Relaxed structures from a DFT study of interstitial H in amorphous In-Zn oxide (In:Zn = 1:2)

They can include metastable forms and reference structures, such as a clean host or a free molecule. Learned potentials proposed many of the starting structures, and made any amorphous part.

A periodic cell (HIn24O84Zn48, charge -1), relaxed in r2SCAN:
157
Lattice="12.459 0 0 0 12.459 0 0 0 12.459" pbc="T T T"
O 5.947 1.453 0.032
In 12.38 6.853 0.072
In 5.445 3.618 0.241
Zn 1.776 4.079 0.156
Zn 1.723 10.907 0.25
O 8.083 11.679 0.194
Zn 8.421 2.282 0.442
Zn 12.031 2.071 0.496
Zn 8.125 9.639 0.636
Zn 2.928 1.626 0.724
Zn 4.887 9.534 0.701
O 10.232 3.095 0.841
O 8.386 6.882 0.765
Zn 11.662 9.551 0.828
O 7.424 3.888 1.006
In 9.34 5.02 1.015
In 9.994 12.236 1.075
O 0.064 11.226 1.241
O 3.001 9.882 1.336
O 5.291 11.397 1.254
O 1.345 2.567 1.417
O 11.329 5.646 1.366
In 6.356 6.895 1.43
Zn 6.783 0.225 1.532
O 9.842 10.121 1.512
O 6.563 8.96 1.688
O 0.318 8.14 1.775
O 4.024 7.059 1.894
O 11.413 1.014 2.145
O 8.575 1.126 2.113
Zn 2.312 8.225 2.116
O 4.985 3.753 2.43
O 3.447 1.115 2.61
In 3.697 11.482 2.637
Zn 3.79 5.304 2.812
In 10.351 2.657 2.921
Zn 6.931 4.142 2.938
Zn 12.287 5.13 2.907
O 1.828 4.962 2.991
O 9.087 4.469 3.175
In 12.452 11.939 3.162
O 6.907 6.118 3.289
Zn 9.422 10.04 3.382
In 1.618 2.777 3.451
Zn 11.601 8.099 3.486
Zn 6.346 9.428 3.537
O 6.338 0.574 3.615
Zn 8.779 6.452 3.824
O 1.954 11.168 3.848
O 12.063 3.433 3.906
O 10.131 11.826 3.925
In 4.854 2.137 3.969
O 2.247 8.114 4.069
O 9.6 8.18 4.091
O 4.716 10.441 4.141
O 11.957 9.955 4.154
In 8.406 0.511 4.308
O 12.112 6.458 4.4
O 0.773 1.006 4.505
Zn 1.794 6.244 4.498
O 7.725 10.447 4.458
O 3.984 5.859 4.69
Zn 3.941 8.632 4.777
Zn 1.283 9.609 4.825
O 9.682 2.16 4.925
O 3.102 2.983 4.92
O 6.584 3.447 4.938
Zn 5.849 6.231 4.916
O 5.838 8.2 5.009
Zn 8.554 3.759 5.119
Zn 2.366 0.031 5.192
In 5.881 11.743 5.433
Zn 11.044 11.069 5.487
O 4.263 0.702 5.612
O 8.996 5.612 5.639
Zn 8.535 9.127 5.712
In 11.875 1.942 5.832
Zn 3.48 4.59 6.019
In 11.061 5.758 6.076
O 7.599 0.283 6.244
O 1.796 5.677 6.425
H 1.066 9.28 6.401
O 11.535 3.826 6.721
O 9.92 10.11 6.731
O 11.461 0.018 6.77
O 3.525 8.6 6.79
Zn 6.081 3.961 6.869
O 6.109 5.979 6.869
In 5.657 8.332 7.121
O 2.272 11.998 7.083
In 3.242 1.66 7.244
O 1.157 2.235 7.248
O 7.833 8.195 7.233
O 5.374 10.618 7.167
O 11.944 7.217 7.32
In 1.658 7.623 7.269
Zn 0.987 4.191 7.363
O 4.288 3.549 7.493
Zn 3.412 10.485 7.505
In 8.093 6.105 7.591
Zn 7.565 1.634 7.677
Zn 11.096 8.923 7.663
O 7.793 3.708 7.932
Zn 0.491 11.809 7.925
In 9.639 11.801 8.041
Zn 10.077 3.386 8.058
O 9.962 5.406 8.186
O 9.383 1.386 8.351
O 12.396 10.021 8.568
Zn 6.073 11.676 8.65
O 6.06 1.124 8.753
O 7.887 10.947 8.888
Zn 11.189 6.583 9.104
Zn 7.952 8.988 9.088
O 1.751 4.249 9.167
O 5.823 8.491 9.176
O 1.788 7.706 9.287
O 9.945 8.18 9.305
O 3.091 1.722 9.37
O 3.091 10.575 9.482
In 0.817 2.379 9.582
O 11.175 2.898 9.571
O 0.742 0.29 9.668
In 3.878 3.694 9.746
O 7.527 6.249 9.773
Zn 1.436 9.496 9.789
O 10.299 11.341 10.014
In 7.915 4.178 10.138
O 3.846 5.754 10.082
Zn 1.799 5.98 10.145
Zn 2.675 12.403 10.098
Zn 4.66 9.688 10.247
Zn 10.006 1.431 10.292
Zn 11.047 9.548 10.317
In 5.581 6.787 10.395
Zn 6.432 1.615 10.549
O 5.905 3.594 10.516
O 12.195 5.994 10.578
O 5.73 11.3 10.624
Zn 7.831 11.114 10.841
Zn 12.003 11.894 10.916
O 8.327 2.24 10.95
Zn 11.31 4.265 10.975
In 9.099 7.275 11.234
O 7.96 9.054 11.206
O 9.524 5.107 11.268
O 0.509 10.193 11.336
O 0.401 3.182 11.542
O 4.574 8.332 11.674
O 10.945 0.733 11.885
O 10.937 8.301 11.898
O 3.48 3.221 12.038
Zn 4.856 12.295 12.021
O 2.879 12.439 12.085
O 1.86 6.008 12.278
O 5.503 5.799 12.359
Zn 3.644 6.687 12.438

A periodic cell (HIn24O84Zn48, charge -1), relaxed in HSE06:
157
Lattice="12.459 0 0 0 12.459 0 0 0 12.459" pbc="T T T"
O 5.942 1.452 0.029
Zn 1.771 4.065 0.139
In 12.378 6.843 0.083
In 5.444 3.619 0.235
Zn 1.727 10.895 0.248
O 8.073 11.666 0.2
Zn 8.401 2.29 0.449
Zn 12.018 2.065 0.497
Zn 8.126 9.632 0.648
Zn 2.934 1.622 0.728
Zn 4.876 9.497 0.722
O 8.394 6.863 0.769
O 10.217 3.085 0.852
Zn 11.659 9.545 0.859
O 7.412 3.896 1.003
In 9.341 5.008 1.012
In 9.971 12.242 1.065
O 0.079 11.217 1.247
O 11.334 5.613 1.341
O 2.998 9.873 1.347
O 5.289 11.371 1.259
O 1.343 2.556 1.417
In 6.371 6.881 1.423
Zn 6.768 0.216 1.538
O 9.841 10.142 1.521
O 6.561 8.934 1.699
O 0.305 8.123 1.787
O 4.016 7.048 1.874
O 11.39 0.994 2.142
O 8.565 1.116 2.108
Zn 2.307 8.211 2.122
O 4.978 3.747 2.414
O 3.468 1.085 2.596
In 3.7 11.466 2.635
Zn 3.781 5.3 2.811
In 10.346 2.645 2.917
Zn 6.916 4.149 2.933
Zn 12.266 5.146 2.915
O 1.81 4.973 2.99
O 9.092 4.472 3.161
In 12.451 11.942 3.151
O 6.904 6.125 3.284
In 1.589 2.8 3.438
Zn 9.414 10.058 3.39
Zn 11.592 8.113 3.518
O 6.33 0.584 3.61
Zn 6.343 9.427 3.551
Zn 8.776 6.458 3.824
O 1.955 11.193 3.844
In 4.838 2.134 3.943
O 12.047 3.43 3.889
O 10.107 11.841 3.944
O 2.248 8.119 4.076
O 9.597 8.193 4.093
O 4.715 10.45 4.148
O 11.956 9.986 4.166
In 8.393 0.528 4.308
O 12.095 6.457 4.414
O 0.753 1.02 4.486
Zn 1.789 6.248 4.499
O 7.719 10.441 4.465
O 3.985 5.854 4.684
Zn 3.939 8.635 4.797
Zn 1.287 9.627 4.808
O 9.675 2.166 4.908
O 3.093 2.989 4.861
O 6.582 3.455 4.925
Zn 5.844 6.234 4.919
O 5.831 8.199 5.025
Zn 8.552 3.772 5.088
Zn 2.363 0.071 5.174
In 5.862 11.767 5.425
Zn 11.025 11.102 5.497
O 4.258 0.732 5.61
O 9.008 5.617 5.636
Zn 8.546 9.147 5.728
In 11.884 1.946 5.831
Zn 3.474 4.571 5.994
In 11.057 5.757 6.088
O 7.557 0.311 6.212
O 1.803 5.682 6.426
H 1.085 9.263 6.403
O 11.536 3.822 6.71
O 11.474 0.043 6.775
O 3.534 8.604 6.802
O 9.936 10.12 6.755
Zn 6.095 3.958 6.867
O 6.132 5.967 6.865
In 5.668 8.355 7.121
O 2.287 12.017 7.066
O 1.175 2.245 7.236
O 7.836 8.191 7.237
O 5.382 10.632 7.157
In 3.249 1.656 7.26
O 11.95 7.212 7.314
In 1.668 7.619 7.266
Zn 0.992 4.196 7.364
O 4.289 3.541 7.478
Zn 3.42 10.498 7.502
In 8.095 6.108 7.585
Zn 7.59 1.606 7.689
Zn 11.126 8.929 7.675
O 7.815 3.693 7.949
Zn 0.512 11.831 7.916
Zn 10.068 3.394 8.052
In 9.686 11.772 8.1
O 9.96 5.419 8.164
O 9.396 1.342 8.371
O 12.427 10.037 8.545
Zn 6.104 11.67 8.646
O 6.078 1.114 8.761
O 7.911 10.935 8.904
Zn 11.19 6.584 9.098
Zn 7.973 8.975 9.094
O 1.751 4.245 9.174
O 5.818 8.479 9.165
O 1.782 7.703 9.272
O 9.962 8.176 9.327
O 3.101 1.734 9.368
O 3.094 10.585 9.474
In 0.813 2.392 9.581
O 11.176 2.913 9.558
O 0.746 0.316 9.667
In 3.877 3.701 9.741
O 7.518 6.246 9.765
Zn 1.445 9.503 9.772
O 10.335 11.298 10.033
In 7.897 4.19 10.142
O 3.856 5.749 10.092
Zn 1.796 5.987 10.149
Zn 2.671 12.414 10.105
Zn 4.656 9.68 10.237
Zn 10.004 1.467 10.305
In 5.582 6.789 10.39
Zn 11.072 9.521 10.353
Zn 6.434 1.63 10.55
O 5.895 3.6 10.514
O 12.186 6.003 10.585
O 5.722 11.288 10.619
Zn 7.78 11.074 10.86
Zn 12.013 11.898 10.911
O 8.322 2.27 10.952
Zn 11.31 4.276 10.968
O 7.961 9.025 11.219
O 9.509 5.111 11.265
In 9.109 7.268 11.252
O 0.511 10.185 11.328
O 0.391 3.17 11.537
O 4.575 8.327 11.663
O 10.932 0.725 11.884
O 10.937 8.281 11.929
O 3.486 3.224 12.042
Zn 4.864 12.277 12.035
O 2.886 12.431 12.084
O 1.852 6.007 12.274
O 5.522 5.803 12.353
Zn 3.651 6.67 12.422

A periodic cell (HIn24O84Zn48, charge -1), relaxed in r2SCAN:
157
Lattice="12.459 0 0 0 12.459 0 0 0 12.459" pbc="T T T"
Zn 3.538 6.707 0.037
Zn 1.727 4.032 0.129
In 12.346 6.796 0.112
O 8.087 12.145 0.138
In 5.384 3.579 0.181
Zn 1.646 10.833 0.341
Zn 12.015 1.953 0.371
Zn 8.337 2.15 0.37
O 10.199 3.025 0.615
Zn 2.942 1.604 0.71
Zn 4.837 9.47 0.712
O 8.261 6.873 0.758
Zn 8.261 8.999 0.819
O 7.373 3.83 0.93
In 9.269 4.961 0.963
Zn 11.545 9.45 1.025
In 9.984 12.201 1.072
O 5.249 11.315 1.192
O 11.281 5.53 1.323
O 12.45 11.111 1.304
O 1.334 2.528 1.365
O 2.949 9.831 1.429
Zn 6.702 0.19 1.49
In 6.195 6.776 1.485
O 9.693 10.12 1.467
O 6.473 8.829 1.724
O 0.359 8.053 1.805
O 11.46 0.991 1.993
O 3.937 6.994 1.959
O 8.7 1.274 2.17
Zn 2.29 8.206 2.295
O 4.973 3.731 2.382
O 3.542 1.069 2.526
In 10.334 2.652 2.747
In 3.699 11.453 2.661
Zn 3.72 5.198 2.816
Zn 6.94 4.086 2.889
O 1.754 5 2.996
Zn 12.19 5.248 2.959
O 9.057 4.448 3.077
In 0.038 11.974 3.174
O 6.864 6.054 3.306
In 1.478 2.849 3.374
Zn 9.391 9.94 3.413
O 6.4 0.537 3.456
Zn 11.708 8.125 3.528
O 9.761 8.061 3.638
Zn 6.349 9.275 3.584
Zn 8.755 6.478 3.74
O 11.946 3.49 3.798
O 10.135 11.791 3.776
In 4.9 2.107 3.881
O 2.025 11.394 3.979
O 4.759 10.413 4.128
In 8.46 0.56 4.199
O 12.055 9.983 4.18
O 2.203 8.183 4.29
O 7.731 10.392 4.379
O 0.637 1.122 4.46
O 12.2 6.498 4.488
Zn 1.853 6.218 4.582
O 3.926 5.58 4.73
O 2.988 2.738 4.808
O 9.685 2.209 4.855
O 6.624 3.413 4.879
Zn 5.747 6.131 4.918
Zn 3.919 8.768 4.884
Zn 8.603 3.822 5.041
O 5.734 8.079 5.013
Zn 1.35 9.856 5
Zn 2.466 0.562 5.159
In 6.007 11.708 5.317
Zn 10.985 11.083 5.385
O 4.573 0.76 5.571
O 8.972 5.673 5.573
In 11.677 2.064 5.725
Zn 3.405 4.257 6.03
O 7.74 0.291 6.138
In 11.002 5.975 6.117
Zn 8.138 9.678 6.169
O 1.841 5.619 6.502
O 11.418 0.04 6.638
O 11.447 3.991 6.614
O 9.971 10.093 6.702
Zn 6.13 3.916 6.806
O 6.105 5.918 6.872
O 3.586 8.703 6.907
O 1.045 9.657 6.934
O 6.346 10.358 6.899
O 2.429 12.287 6.983
In 5.691 8.279 7.144
O 0.724 2.184 7.339
Zn 0.897 4.138 7.307
In 1.717 7.605 7.277
O 11.948 7.406 7.371
O 7.857 8.162 7.358
O 4.392 3.34 7.467
Zn 0.65 0.166 7.584
In 4.183 1.133 7.641
Zn 7.743 1.598 7.588
In 8.079 6.113 7.563
Zn 11.614 9.343 7.56
Zn 2.919 10.494 7.559
O 7.906 3.664 7.887
Zn 10.095 3.569 8.036
H 4.562 11.637 7.999
In 9.784 11.732 8.045
O 9.972 5.553 8.146
O 9.463 1.246 8.41
O 6.178 1.069 8.626
Zn 6.262 11.505 8.561
O 1.704 4.188 9.125
Zn 11.209 6.709 9.094
O 5.789 8.516 9.216
Zn 7.996 9.009 9.162
O 11.251 10.591 9.159
O 8.123 10.981 9.183
O 1.604 7.637 9.318
O 3.214 1.641 9.441
O 9.817 8.069 9.513
O 0.735 0.323 9.572
In 0.672 2.413 9.555
O 11.038 2.997 9.59
O 2.951 10.538 9.572
In 3.808 3.671 9.68
O 7.392 6.182 9.763
O 3.768 5.74 9.926
In 7.809 4.121 10.09
Zn 1.718 5.888 10.143
Zn 1.627 9.278 10.116
Zn 2.598 12.402 10.15
Zn 4.625 9.727 10.208
Zn 9.943 1.499 10.308
In 5.454 6.784 10.374
Zn 6.356 1.538 10.501
O 5.818 3.527 10.455
Zn 10.999 9.26 10.528
O 12.107 5.978 10.603
O 5.697 11.319 10.598
Zn 12.06 11.708 10.675
O 8.222 2.212 10.875
Zn 11.206 4.266 11.07
In 8.921 7.14 11.176
Zn 7.603 11.013 11.15
O 9.389 5.061 11.255
O 7.872 9.035 11.339
O 0.469 10.057 11.362
O 0.335 3.137 11.514
O 10.905 0.436 11.646
O 4.399 8.338 11.652
O 3.418 3.21 12.002
Zn 4.736 12.252 12.013
O 10.809 8.202 12.111
O 2.761 12.366 12.126
O 1.813 5.955 12.24
O 5.372 5.782 12.332
O 5.803 1.422 12.434

A periodic cell (HIn24O84Zn48, charge -1), relaxed in HSE06:
157
Lattice="12.459 0 0 0 12.459 0 0 0 12.459" pbc="T T T"
Zn 3.543 6.69 0.027
Zn 1.721 4.015 0.112
In 12.337 6.793 0.12
O 8.08 12.146 0.135
In 5.382 3.58 0.177
Zn 1.672 10.837 0.338
Zn 12.004 1.944 0.375
Zn 8.316 2.167 0.375
O 10.187 3.024 0.626
Zn 2.946 1.599 0.717
Zn 4.842 9.446 0.724
O 8.266 6.86 0.761
Zn 8.283 8.979 0.835
O 7.36 3.844 0.934
In 9.266 4.955 0.965
Zn 11.565 9.47 1.019
In 9.961 12.215 1.062
O 5.251 11.298 1.198
O 11.277 5.521 1.313
O 0.033 11.114 1.315
O 1.332 2.514 1.368
O 2.962 9.825 1.438
Zn 6.694 0.181 1.494
In 6.201 6.767 1.478
O 9.705 10.143 1.461
O 6.478 8.807 1.734
O 0.353 8.048 1.803
O 3.936 6.978 1.946
O 11.436 0.975 1.992
O 8.693 1.276 2.171
Zn 2.287 8.2 2.292
O 4.965 3.712 2.38
O 3.562 1.04 2.519
In 10.325 2.643 2.744
In 3.705 11.436 2.666
Zn 3.716 5.19 2.821
Zn 6.925 4.09 2.891
O 1.746 4.989 3.012
Zn 12.183 5.245 2.96
O 9.059 4.449 3.067
In 0.035 11.976 3.167
O 6.856 6.058 3.298
In 1.456 2.848 3.37
Zn 9.391 9.96 3.409
O 6.405 0.539 3.458
Zn 11.695 8.132 3.528
O 9.749 8.072 3.604
Zn 6.346 9.273 3.594
Zn 8.751 6.483 3.736
O 11.933 3.479 3.781
O 10.116 11.807 3.793
In 4.893 2.089 3.865
O 2.022 11.4 3.968
O 4.76 10.417 4.137
In 8.456 0.58 4.198
O 12.037 10.006 4.181
O 2.206 8.183 4.286
O 7.728 10.381 4.383
O 0.617 1.122 4.453
O 12.181 6.499 4.485
Zn 1.848 6.218 4.585
O 3.929 5.572 4.728
O 2.978 2.724 4.779
O 9.69 2.216 4.85
O 6.631 3.414 4.872
Zn 5.745 6.136 4.923
Zn 3.917 8.77 4.896
Zn 8.605 3.836 5.021
O 5.729 8.079 5.03
Zn 1.336 9.855 4.98
Zn 2.464 0.563 5.146
In 6.012 11.715 5.312
Zn 10.973 11.12 5.395
O 4.582 0.764 5.563
O 8.986 5.687 5.569
In 11.671 2.067 5.724
Zn 3.413 4.238 6.009
O 7.726 0.306 6.114
In 11.003 5.98 6.116
Zn 8.142 9.7 6.18
O 1.845 5.631 6.505
O 11.439 4.001 6.605
O 11.424 0.057 6.652
O 9.982 10.102 6.711
Zn 6.148 3.913 6.808
O 6.129 5.907 6.869
O 3.589 8.703 6.911
O 1.054 9.638 6.918
O 6.347 10.375 6.9
O 2.43 12.3 6.973
In 5.695 8.309 7.143
O 0.698 2.208 7.344
Zn 0.89 4.157 7.314
In 1.727 7.608 7.285
O 11.956 7.395 7.369
O 7.848 8.17 7.359
O 4.401 3.334 7.452
Zn 11.629 9.334 7.543
Zn 0.663 0.2 7.585
In 4.21 1.125 7.631
Zn 7.776 1.57 7.599
In 8.078 6.133 7.554
Zn 2.915 10.504 7.556
O 7.928 3.65 7.903
Zn 10.084 3.607 8.032
H 4.559 11.651 7.989
O 9.961 5.581 8.127
In 9.818 11.697 8.085
O 9.468 1.183 8.443
O 6.197 1.066 8.623
Zn 6.289 11.513 8.571
O 1.698 4.173 9.137
Zn 11.203 6.712 9.092
O 5.776 8.495 9.208
Zn 7.993 8.991 9.174
O 11.281 10.572 9.169
O 8.144 10.956 9.193
O 1.604 7.637 9.314
O 3.281 1.633 9.431
O 9.812 8.059 9.537
O 0.741 0.361 9.581
In 0.618 2.436 9.55
O 11.006 3.015 9.588
O 2.951 10.542 9.566
In 3.806 3.66 9.669
O 7.384 6.182 9.764
O 3.772 5.72 9.936
In 7.795 4.131 10.09
Zn 1.716 5.889 10.149
Zn 1.633 9.283 10.112
Zn 2.608 12.421 10.141
Zn 4.625 9.721 10.203
Zn 9.924 1.507 10.322
In 5.447 6.775 10.368
Zn 6.353 1.558 10.495
O 5.811 3.539 10.455
Zn 10.999 9.249 10.539
O 12.096 5.986 10.61
O 5.7 11.307 10.597
Zn 12.082 11.715 10.675
O 8.212 2.238 10.879
Zn 11.192 4.278 11.076
In 8.915 7.132 11.186
Zn 7.599 10.993 11.158
O 9.368 5.064 11.261
O 7.879 9.019 11.357
O 0.479 10.061 11.365
O 0.313 3.131 11.513
O 10.9 0.425 11.646
O 4.402 8.329 11.644
O 3.422 3.21 12.013
Zn 4.756 12.242 12.023
O 10.817 8.203 12.125
O 2.781 12.366 12.114
O 1.801 5.953 12.242
O 5.384 5.783 12.329
O 5.804 1.429 12.432

A periodic cell (HIn24O84Zn48, charge -1), relaxed in r2SCAN:
157
Lattice="12.459 0 0 0 12.459 0 0 0 12.459" pbc="T T T"
O 5.786 1.434 0.075
Zn 3.438 6.663 0.063
In 12.251 6.842 0.11
In 5.353 3.67 0.205
Zn 1.667 3.997 0.158
O 8.101 12.13 0.231
Zn 1.897 10.963 0.302
Zn 12.081 1.826 0.436
Zn 8.312 2.188 0.373
O 10.196 3.062 0.609
Zn 3.036 1.624 0.738
O 8.291 6.952 0.675
Zn 9.002 8.868 0.703
Zn 4.633 9.232 0.729
Zn 11.947 9.68 0.795
O 7.343 3.868 0.913
In 9.207 4.994 0.959
In 9.987 12.26 1.135
O 5.402 11.089 1.239
O 0.308 11.382 1.262
O 1.393 2.484 1.428
O 11.175 5.631 1.377
In 6.188 7.234 1.383
O 2.952 9.857 1.531
O 10.139 10.202 1.522
Zn 6.722 0.263 1.563
H 6.941 10.135 1.619
O 0.25 8.13 1.82
O 3.64 7 1.96
O 11.426 1.023 2.097
O 7.506 9.485 2.098
O 8.642 1.362 2.205
Zn 2.143 8.227 2.327
O 4.922 3.771 2.396
O 3.674 1.008 2.506
In 3.813 11.411 2.73
In 10.277 2.702 2.765
Zn 6.855 4.257 2.84
Zn 3.661 5.251 2.819
Zn 12.124 5.29 2.983
O 8.99 4.531 3.089
O 1.673 5.014 3.081
O 6.815 6.236 3.185
In 0.2 12.03 3.167
Zn 9.133 10.123 3.27
In 1.441 2.898 3.433
O 6.388 0.499 3.517
Zn 11.585 8.285 3.546
Zn 6.399 9.262 3.719
O 11.888 3.516 3.826
Zn 8.691 6.54 3.774
O 9.939 11.834 3.828
In 4.923 2.122 3.892
O 9.574 8.262 4.01
O 12.101 10.114 4.131
O 2.126 11.422 4.075
O 4.79 10.354 4.21
In 8.373 0.654 4.304
O 2.121 8.216 4.33
O 0.677 1.15 4.513
O 12.063 6.6 4.461
Zn 1.756 6.279 4.61
O 3.905 5.648 4.725
O 3.009 2.74 4.822
O 7.653 10.351 4.758
O 9.637 2.264 4.91
O 6.58 3.497 4.857
Zn 5.75 6.138 4.888
Zn 3.873 8.664 4.884
Zn 8.552 3.883 5.04
O 5.708 8.072 5.064
Zn 1.342 9.899 5.071
Zn 2.531 0.568 5.206
Zn 10.951 11.125 5.318
In 6.008 11.622 5.485
O 4.635 0.791 5.619
O 8.951 5.731 5.591
In 11.659 2.051 5.753
Zn 8.731 9.059 5.757
Zn 3.368 4.329 6.006
In 11.005 5.954 6.146
O 7.695 0.267 6.271
O 1.763 5.608 6.501
O 11.455 0.026 6.636
O 11.445 3.969 6.657
O 10.131 10.025 6.699
Zn 6.102 3.968 6.81
O 6.119 5.946 6.857
O 3.548 8.512 6.935
O 1.088 9.672 6.989
O 2.582 12.263 7.072
O 7.793 8.247 7.236
In 5.654 8.368 7.173
Zn 0.894 4.098 7.347
O 5.378 10.59 7.261
O 0.735 2.133 7.361
O 11.925 7.386 7.419
In 1.68 7.577 7.398
O 4.345 3.446 7.476
Zn 3.101 10.41 7.53
Zn 0.726 0.106 7.581
In 4.109 1.313 7.592
In 8.059 6.168 7.584
Zn 7.672 1.589 7.683
Zn 11.719 9.368 7.689
O 7.835 3.599 7.896
In 9.765 11.711 7.946
Zn 10.082 3.534 8.079
O 9.921 5.503 8.151
O 9.423 1.2 8.438
O 6.004 1.032 8.65
Zn 6.3 11.555 8.656
Zn 7.992 9.045 9.049
Zn 11.193 6.669 9.124
O 8.119 10.986 9.117
O 1.602 4.146 9.185
O 11.126 10.56 9.249
O 5.919 8.486 9.303
O 3.169 1.657 9.425
O 1.434 7.644 9.425
O 9.661 7.917 9.391
O 3.097 10.549 9.514
O 0.735 0.236 9.578
In 0.608 2.333 9.585
O 10.987 2.932 9.645
In 3.717 3.673 9.741
O 7.265 6.093 9.72
O 3.65 5.738 9.846
In 7.747 4.025 10.06
Zn 2.628 12.367 10.106
Zn 1.576 5.861 10.175
Zn 4.749 9.769 10.208
Zn 9.923 1.391 10.343
In 5.318 6.74 10.346
Zn 2.051 9.103 10.436
O 5.753 3.497 10.48
Zn 10.411 9.349 10.531
Zn 6.246 1.515 10.566
O 5.808 11.344 10.641
O 11.957 5.886 10.673
Zn 12.126 11.543 10.715
O 8.16 2.112 10.874
In 8.744 7.008 11.034
Zn 11.129 4.144 11.187
O 9.273 4.978 11.237
Zn 7.704 11.055 11.184
O 8.337 9.208 11.294
O 3.889 8.414 11.445
O 0.713 10.039 11.473
O 0.315 3.025 11.565
O 10.938 0.353 11.67
O 3.397 3.259 12.014
O 10.8 8.304 12.095
Zn 4.868 12.158 12.143
O 2.953 12.439 12.061
O 1.696 5.913 12.244
O 5.314 5.884 12.33

A periodic cell (HIn24O84Zn48, charge -1), relaxed in HSE06:
157
Lattice="12.459 0 0 0 12.459 0 0 0 12.459" pbc="T T T"
O 5.786 1.437 0.066
Zn 1.661 3.982 0.133
Zn 3.434 6.663 0.06
In 12.246 6.838 0.12
In 5.351 3.672 0.198
O 8.105 12.136 0.224
Zn 1.916 10.959 0.308
Zn 12.07 1.817 0.434
Zn 8.294 2.202 0.378
O 10.186 3.061 0.617
Zn 3.036 1.618 0.74
O 8.309 6.939 0.681
Zn 9.017 8.866 0.718
Zn 4.65 9.21 0.75
Zn 11.957 9.69 0.812
O 7.332 3.883 0.911
In 9.211 4.986 0.96
In 9.974 12.265 1.131
O 5.408 11.089 1.247
O 0.336 11.384 1.274
O 1.388 2.477 1.424
O 11.18 5.617 1.367
In 6.204 7.218 1.366
O 2.969 9.855 1.539
O 10.143 10.223 1.525
Zn 6.718 0.253 1.56
H 6.945 10.133 1.63
O 0.246 8.127 1.825
O 3.601 6.974 1.951
O 11.412 1.005 2.098
O 7.516 9.498 2.112
O 8.643 1.365 2.201
Zn 2.142 8.227 2.329
O 4.916 3.756 2.386
O 3.685 0.986 2.499
In 3.821 11.4 2.732
In 10.274 2.689 2.756
Zn 6.844 4.26 2.837
Zn 3.65 5.238 2.821
Zn 12.115 5.287 2.99
O 8.999 4.532 3.074
O 1.66 4.996 3.099
O 6.815 6.238 3.181
In 0.213 12.034 3.163
Zn 9.12 10.135 3.276
In 1.424 2.892 3.422
O 6.39 0.513 3.509
Zn 11.581 8.3 3.554
Zn 6.395 9.268 3.729
O 11.879 3.5 3.808
Zn 8.687 6.548 3.775
O 9.896 11.842 3.847
In 4.917 2.11 3.872
O 9.57 8.275 4.016
O 12.089 10.146 4.138
O 2.127 11.43 4.067
O 4.788 10.36 4.217
In 8.36 0.683 4.3
O 2.122 8.216 4.335
O 0.661 1.153 4.508
O 12.049 6.603 4.463
Zn 1.759 6.275 4.609
O 3.91 5.639 4.72
O 3.003 2.73 4.788
O 6.594 3.482 4.837
O 7.634 10.348 4.784
O 9.646 2.27 4.902
Zn 5.747 6.146 4.893
Zn 3.873 8.665 4.893
Zn 8.561 3.895 5.009
O 5.706 8.075 5.081
Zn 1.332 9.901 5.054
Zn 2.536 0.575 5.194
Zn 10.931 11.161 5.324
In 6.008 11.635 5.479
O 4.632 0.793 5.606
O 8.965 5.738 5.584
In 11.653 2.06 5.749
Zn 8.732 9.079 5.773
Zn 3.381 4.311 5.986
In 11.002 5.969 6.143
O 7.656 0.311 6.235
O 1.777 5.615 6.505
O 11.457 0.042 6.647
O 11.436 3.986 6.644
O 10.149 10.03 6.71
Zn 6.129 3.945 6.796
O 6.146 5.907 6.841
O 3.556 8.525 6.94
O 1.102 9.654 6.976
O 2.587 12.284 7.068
O 7.785 8.243 7.239
In 5.658 8.424 7.166
O 5.399 10.609 7.261
O 0.702 2.161 7.363
Zn 0.883 4.121 7.353
O 11.94 7.375 7.42
In 1.699 7.575 7.394
O 4.363 3.427 7.451
Zn 3.074 10.421 7.538
Zn 0.737 0.151 7.578
In 4.148 1.304 7.581
In 8.049 6.177 7.572
Zn 7.71 1.561 7.701
Zn 11.742 9.355 7.679
O 7.872 3.578 7.92
In 9.812 11.664 8
Zn 10.068 3.586 8.07
O 9.91 5.544 8.125
O 9.424 1.117 8.481
O 6.027 1.022 8.649
Zn 6.33 11.552 8.669
Zn 11.183 6.677 9.124
Zn 7.979 9.019 9.063
O 8.135 10.949 9.127
O 1.596 4.129 9.194
O 5.898 8.465 9.29
O 11.156 10.53 9.272
O 3.242 1.643 9.411
O 1.46 7.636 9.409
O 9.645 7.904 9.425
O 3.091 10.556 9.512
O 0.739 0.278 9.582
In 0.55 2.357 9.578
O 10.95 2.951 9.633
In 3.715 3.655 9.735
O 7.254 6.094 9.723
O 3.657 5.708 9.83
In 7.733 4.033 10.064
Zn 2.633 12.388 10.105
Zn 1.58 5.859 10.177
Zn 4.736 9.756 10.204
In 5.301 6.726 10.334
Zn 9.906 1.4 10.361
Zn 2.046 9.104 10.428
O 5.749 3.506 10.478
Zn 10.404 9.329 10.549
Zn 6.245 1.532 10.561
O 5.805 11.319 10.643
O 11.947 5.902 10.678
Zn 12.15 11.556 10.714
O 8.152 2.137 10.878
In 8.713 6.998 11.047
Zn 11.117 4.162 11.182
O 9.253 4.983 11.24
Zn 7.688 11.026 11.203
O 8.333 9.185 11.317
O 3.886 8.404 11.438
O 0.731 10.054 11.475
O 0.289 3.024 11.558
O 10.939 0.351 11.676
O 3.401 3.257 12.015
O 10.826 8.32 12.12
Zn 4.878 12.151 12.147
O 2.965 12.437 12.058
O 1.684 5.91 12.237
O 5.313 5.877 12.312
